Relaxed structures from a DFT study of these cases:
- bulk tetragonal (P4mm) PbTiO3; stress-free
- bulk cubic perovskite SrRuO3; stress-free
- a shorted capacitor of tetragonal (P4mm) PbTiO3 (001) between SrO-ended SrRuO3(001) electrodes; 17 cation planes thick, ending in TiO2, cubic perovskite SrRuO3 strained to fit the film, abrupt single-domain model

They can include metastable forms, forms that only their symmetry keeps from distorting, and reference structures, such as a clean host or a free molecule. Many lattices were held, and may come from another functional. Learned potentials proposed many of the starting structures, and made any amorphous part.

A periodic stack of film and electrode (36 O, 8 Pb, 3 Ru, 4 Sr, 8 Ti and 1 Zr atoms), relaxed in r2SCAN+rVV10 with its third lattice vector free:
60
Lattice="3.8785 0 0 0 3.8785 0 0 0 49.0774" pbc="T T T"
Pb 0 0 0.021
O 1.939 0 1.744
O 0 1.939 1.744
Ti 1.939 1.939 1.974
O 1.939 1.939 3.799
Pb 0 0 4.08
O 1.939 0 5.799
O 0 1.939 5.799
Ti 1.939 1.939 6.029
O 1.939 1.939 7.855
Pb 0 0 8.138
O 1.939 0 9.858
O 0 1.939 9.858
Ti 1.939 1.939 10.088
O 1.939 1.939 11.914
Pb 0 0 12.197
O 1.939 0 13.918
O 0 1.939 13.918
Ti 1.939 1.939 14.148
O 1.939 1.939 15.975
Pb 0 0 16.257
O 1.939 0 17.979
O 0 1.939 17.979
Ti 1.939 1.939 18.21
O 1.939 1.939 20.036
Pb 0 0 20.318
O 1.939 0 22.04
O 0 1.939 22.04
Ti 1.939 1.939 22.271
O 1.939 1.939 24.095
Pb 0 0 24.377
O 1.939 0 26.107
O 0 1.939 26.107
Ti 1.939 1.939 26.338
O 1.939 1.939 28.152
Pb 0 0 28.42
O 1.939 0 30.198
O 0 1.939 30.198
Zr 1.939 1.939 30.637
O 1.939 1.939 32.648
Sr 0 0 33.081
O 1.939 0 34.706
O 0 1.939 34.706
Ru 1.939 1.939 34.806
O 1.939 1.939 36.786
Sr 0 0 36.903
O 1.939 0 38.796
O 0 1.939 38.796
Ru 1.939 1.939 38.845
O 1.939 1.939 40.807
Sr 0 0 40.899
O 1.939 0 42.802
O 0 1.939 42.802
Ru 1.939 1.939 42.901
O 1.939 1.939 44.806
Sr 0 0 45.059
O 1.939 0 46.758
O 0 1.939 46.758
Ti 1.939 1.939 47.006
O 1.939 1.939 48.825

A periodic stack of film and electrode (36 O, 8 Pb, 3 Ru, 4 Sr, 8 Ti and 1 Zr atoms), relaxed in r2SCAN+rVV10 with its third lattice vector free:
60
Lattice="3.8785 0 0 0 3.8785 0 0 0 49.0701" pbc="T T T"
Pb 0 0 0.089
O 1.939 0 1.736
O 0 1.939 1.736
Ti 1.939 1.939 1.96
O 1.939 1.939 3.789
Pb 0 0 4.111
O 1.939 0 5.8
O 0 1.939 5.8
Ti 1.939 1.939 6.044
O 1.939 1.939 7.861
Pb 0 0 8.173
O 1.939 0 9.871
O 0 1.939 9.871
Ti 1.939 1.939 10.119
O 1.939 1.939 11.935
Pb 0 0 12.244
O 1.939 0 13.942
O 0 1.939 13.942
Ti 1.939 1.939 14.19
O 1.939 1.939 16.005
Pb 0 0 16.314
O 1.939 0 18.01
O 0 1.939 18.01
Ti 1.939 1.939 18.258
O 1.939 1.939 20.074
Pb 0 0 20.385
O 1.939 0 22.081
O 0 1.939 22.081
Ti 1.939 1.939 22.328
O 1.939 1.939 24.147
Pb 0 0 24.454
O 1.939 0 26.154
O 0 1.939 26.154
Ti 1.939 1.939 26.391
O 1.939 1.939 28.218
Pb 0 0 28.505
O 1.939 0 30.244
O 0 1.939 30.244
Ti 1.939 1.939 30.432
O 1.939 1.939 32.235
Sr 0 0 32.51
O 1.939 0 34.222
O 0 1.939 34.222
Ru 1.939 1.939 34.33
O 1.939 1.939 36.3
Sr 0 0 36.398
O 1.939 0 38.304
O 0 1.939 38.304
Ru 1.939 1.939 38.352
O 1.939 1.939 40.31
Sr 0 0 40.403
O 1.939 0 42.307
O 0 1.939 42.307
Ru 1.939 1.939 42.407
O 1.939 1.939 44.304
Sr 0 0 44.575
O 1.939 0 46.297
O 0 1.939 46.297
Zr 1.939 1.939 46.798
O 1.939 1.939 48.835
